Relaxed surfaces of TiO2 (Pbca)

Miller indices refer to the conventional cell with roughly a = 9.2 Å, b = 5.4 Å, c = 5.1 Å. A slab's termination, or an adsorbate's site, needn't be the most stable one. Unless it was free, the lattice is the bulk crystal's, which may come from another functional.

A (210) slab with OH added as an adsorbate (1 H, 49 O and 24 Ti atoms, net moment 1 μB), relaxed in r2SCAN with the first 48 atoms held:
74
Lattice="5.1352 0 0 0 14.2617 0 0 0 24.1899" pbc="T T F"
O 1.748 3.412 6.212
O 2.855 6.9 6.161
O 0.82 10.543 6.212
O 4.848 14.031 6.161
O 4.218 4.32 6.757
O 3.485 11.451 6.757
O 2.409 0.836 6.917
O 0.159 7.967 6.917
Ti 4.312 6.228 7.02
Ti 3.391 13.358 7.02
Ti 3.161 2.665 7.07
Ti 4.542 9.796 7.07
Ti 0.688 0.313 7.624
O 4.965 2.041 7.574
Ti 1.88 7.444 7.624
O 2.738 9.172 7.574
Ti 0.727 3.825 7.665
O 0.964 5.694 7.717
Ti 1.841 10.955 7.665
O 1.604 12.825 7.717
O 2.377 3.158 8.602
O 3.495 6.511 8.558
O 0.19 10.289 8.602
O 4.208 13.642 8.558
O 0.943 0.547 9.646
O 4.928 3.926 9.611
O 1.625 7.678 9.646
O 2.775 11.056 9.611
O 3.527 1.406 10.395
O 4.175 8.537 10.395
Ti 3.329 3.28 10.462
Ti 3.239 6.816 10.493
Ti 4.374 10.411 10.462
Ti 4.464 13.947 10.493
O 2.37 5.064 10.586
O 0.198 12.195 10.586
O 4.938 6.238 11.104
O 2.765 13.369 11.104
Ti 1.806 0.891 11.228
Ti 0.671 4.486 11.197
Ti 0.761 8.022 11.228
Ti 1.896 11.617 11.197
O 1.608 2.765 11.295
O 0.96 9.896 11.295
O 4.192 3.624 12.044
O 3.51 10.755 12.044
O 0.208 0.246 12.078
O 2.36 7.377 12.078
O 2.724 0.977 13.081
O 0.909 4.79 13.127
O 4.929 8.148 13.083
O 1.625 11.94 13.124
Ti 4.258 0.418 13.774
Ti 4.377 3.874 14.049
O 3.507 5.607 13.968
Ti 3.267 7.496 14.028
O 4.139 12.793 14.01
O 0.069 2.088 14.138
O 2.376 9.265 14.105
Ti 3.23 11.01 14.069
Ti 0.568 8.661 14.611
Ti 1.716 5.073 14.662
Ti 0.805 12.252 14.669
O 2.707 3.334 14.768
O 4.95 10.482 14.75
O 1.626 6.984 14.923
O 1.014 14.087 14.989
Ti 1.696 1.573 15.129
O 0.254 4.391 15.527
O 4.294 7.902 15.473
O 2.249 11.519 15.522
O 3.428 0.716 15.552
O 1.159 2.059 16.752
H 0.639 2.873 16.851

A (210) slab (48 O and 24 Ti atoms), relaxed in HSE06+D4 with the first 48 atoms held:
72
Lattice="5.1352 0 0 0 14.2617 0 0 0 24.1899" pbc="T T F"
O 1.748 3.412 6.212
O 2.855 6.9 6.161
O 0.82 10.543 6.212
O 4.848 14.031 6.161
O 4.218 4.32 6.757
O 3.485 11.451 6.757
O 2.409 0.836 6.917
O 0.159 7.967 6.917
Ti 4.312 6.228 7.02
Ti 3.391 13.358 7.02
Ti 3.161 2.665 7.07
Ti 4.542 9.796 7.07
Ti 0.688 0.313 7.624
O 4.965 2.041 7.574
Ti 1.88 7.444 7.624
O 2.738 9.172 7.574
Ti 0.727 3.825 7.665
O 0.964 5.694 7.717
Ti 1.841 10.955 7.665
O 1.604 12.825 7.717
O 2.377 3.158 8.602
O 3.495 6.511 8.558
O 0.19 10.289 8.602
O 4.208 13.642 8.558
O 0.943 0.547 9.646
O 4.928 3.926 9.611
O 1.625 7.678 9.646
O 2.775 11.056 9.611
O 3.527 1.406 10.395
O 4.175 8.537 10.395
Ti 3.329 3.28 10.462
Ti 3.239 6.816 10.493
Ti 4.374 10.411 10.462
Ti 4.464 13.947 10.493
O 2.37 5.064 10.586
O 0.198 12.195 10.586
O 4.938 6.238 11.104
O 2.765 13.369 11.104
Ti 1.806 0.891 11.228
Ti 0.671 4.486 11.197
Ti 0.761 8.022 11.228
Ti 1.896 11.617 11.197
O 1.608 2.765 11.295
O 0.96 9.896 11.295
O 4.192 3.624 12.044
O 3.51 10.755 12.044
O 0.208 0.246 12.078
O 2.36 7.377 12.078
O 2.757 1.009 13.063
O 0.92 4.786 13.107
O 4.945 8.14 13.063
O 1.648 11.917 13.107
Ti 4.408 0.348 14.006
Ti 4.451 3.857 14.043
O 3.531 5.61 13.974
Ti 3.295 7.478 14.006
Ti 3.251 10.988 14.043
O 4.172 12.741 13.974
O 0.167 2.127 14.104
O 2.401 9.258 14.104
Ti 1.972 1.512 14.574
Ti 1.749 5.077 14.625
Ti 0.595 8.643 14.574
Ti 0.819 12.208 14.625
O 2.728 3.338 14.71
O 4.975 10.469 14.71
O 1.651 6.982 14.875
O 0.917 14.113 14.875
O 3.373 0.775 15.432
O 4.33 7.906 15.432
O 0.306 4.401 15.482
O 2.261 11.532 15.482

A (210) slab with OH added as an adsorbate (1 H, 49 O and 24 Ti atoms, net moment 1 μB), relaxed in HSE06+D4 with the first 48 atoms held:
74
Lattice="5.1352 0 0 0 14.2617 0 0 0 24.1899" pbc="T T F"
O 1.748 3.412 6.212
O 2.855 6.9 6.161
O 0.82 10.543 6.212
O 4.848 14.031 6.161
O 4.218 4.32 6.757
O 3.485 11.451 6.757
O 2.409 0.836 6.917
O 0.159 7.967 6.917
Ti 4.312 6.228 7.02
Ti 3.391 13.358 7.02
Ti 3.161 2.665 7.07
Ti 4.542 9.796 7.07
Ti 0.688 0.313 7.624
O 4.965 2.041 7.574
Ti 1.88 7.444 7.624
O 2.738 9.172 7.574
Ti 0.727 3.825 7.665
O 0.964 5.694 7.717
Ti 1.841 10.955 7.665
O 1.604 12.825 7.717
O 2.377 3.158 8.602
O 3.495 6.511 8.558
O 0.19 10.289 8.602
O 4.208 13.642 8.558
O 0.943 0.547 9.646
O 4.928 3.926 9.611
O 1.625 7.678 9.646
O 2.775 11.056 9.611
O 3.527 1.406 10.395
O 4.175 8.537 10.395
Ti 3.329 3.28 10.462
Ti 3.239 6.816 10.493
Ti 4.374 10.411 10.462
Ti 4.464 13.947 10.493
O 2.37 5.064 10.586
O 0.198 12.195 10.586
O 4.938 6.238 11.104
O 2.765 13.369 11.104
Ti 1.806 0.891 11.228
Ti 0.671 4.486 11.197
Ti 0.761 8.022 11.228
Ti 1.896 11.617 11.197
O 1.608 2.765 11.295
O 0.96 9.896 11.295
O 4.192 3.624 12.044
O 3.51 10.755 12.044
O 0.208 0.246 12.078
O 2.36 7.377 12.078
O 2.733 0.967 13.069
O 0.898 4.794 13.1
O 4.929 8.147 13.056
O 1.629 11.933 13.095
Ti 4.27 0.403 13.75
Ti 4.368 3.878 14.023
O 3.5 5.609 13.962
Ti 3.264 7.498 14.007
Ti 3.223 11.012 14.044
O 4.136 12.789 13.98
O 0.055 2.089 14.105
O 2.376 9.263 14.091
Ti 1.712 5.076 14.617
Ti 0.568 8.668 14.564
Ti 0.796 12.258 14.617
O 2.7 3.34 14.701
O 4.946 10.49 14.692
O 1.626 6.987 14.866
O 0.983 14.096 14.899
Ti 1.676 1.571 15.035
O 4.306 7.915 15.424
O 3.423 0.7 15.533
O 0.264 4.388 15.475
O 2.23 11.533 15.469
O 1.191 2.05 16.663
H 0.693 2.87 16.782
